Relaxed crystal structures

Zn2Sn2SbP3 (C2), relaxed in r2SCAN:
{"group": "C2", "cell": {"a": 13.007, "b": 5.808, "c": 5.822, "beta": 116.57}, "sites": [["Zn", "4c", 0.1351, 0, 0.862], ["Sn", "4c", 0.1284, 0.5348, 0.3913], ["Sb", "2a", 0, 0.234, 0], ["P", "2b", 0, 0.7938, 0.5], ["P", "4c", 0.2499, 0.2701, 0.7672]]}

Sr2SbCl (I41/amd), relaxed in r2SCAN:
{"group": "I4_1/amd", "origin": 2, "cell": {"a": 6.483, "c": 13.235}, "sites": [["Sr", "8e", 0, 0.25, 0.1193], ["Sb", "4a", 0, 0.75, 0.125], ["Cl", "4b", 0, 0.25, 0.375]]}

Sr2SbCl (R-3m), relaxed in r2SCAN:
{"group": "R-3m", "cell": {"a": 4.769, "c": 21.227}, "sites": [["Sr", "6c", 0, 0, 0.2538], ["Sb", "3a", 0, 0, 0], ["Cl", "3b", 0, 0, 0.5]]}

CdAlSbS (R3m), relaxed in r2SCAN:
{"group": "R3m", "cell": {"a": 4.284, "c": 20.643}, "sites": [["Cd", "3a", 0, 0, 0], ["Al", "3a", 0, 0, 0.4885], ["Sb", "3a", 0, 0, 0.8657], ["S", "3a", 0, 0, 0.3775]]}

CdAlSbS (Pca21), relaxed in r2SCAN:
{"group": "Pca2_1", "cell": {"a": 7.377, "b": 8.353, "c": 7.028}, "sites": [["Al", "4a", 0.0627, 0.1409, 0], ["Cd", "4a", 0.0919, 0.634, 0.0484], ["Sb", "4a", 0.0991, 0.1224, 0.3746], ["S", "4a", 0.0759, 0.6228, 0.4193]]}

Ga4GeSb2Se (I-42m), relaxed in r2SCAN:
{"group": "I-42m", "cell": {"a": 5.948, "c": 11.907}, "sites": [["Ga", "8i", 0.2392, 0.2392, 0.1183], ["Ge", "2a", 0, 0, 0], ["Sb", "4d", 0, 0.5, 0.25], ["Se", "2b", 0, 0, 0.5]]}

Ga4SnSb2Se (I-42m), relaxed in r2SCAN:
{"group": "I-42m", "cell": {"a": 6.06, "c": 12.145}, "sites": [["Ga", "8i", 0.2478, 0.2478, 0.3776], ["Sn", "2a", 0, 0, 0], ["Sb", "4d", 0, 0.5, 0.25], ["Se", "2b", 0, 0, 0.5]]}

Ga4SnSb2Se (I-4), relaxed in r2SCAN:
{"group": "I-4", "cell": {"a": 6.105, "c": 11.996}, "sites": [["Sb", "2a", 0, 0, 0], ["Sn", "2b", 0, 0, 0.5], ["Sb", "2c", 0, 0.5, 0.25], ["Se", "2d", 0, 0.5, 0.75], ["Ga", "8g", 0.2592, 0.2471, 0.1231]]}

Ga4GeSb2Se (I-4), relaxed in r2SCAN:
{"group": "I-4", "cell": {"a": 5.966, "c": 11.796}, "sites": [["Sb", "2a", 0, 0, 0], ["Ge", "2b", 0, 0, 0.5], ["Sb", "2c", 0, 0.5, 0.25], ["Se", "2d", 0, 0.5, 0.75], ["Ga", "8g", 0.2702, 0.2591, 0.1186]]}
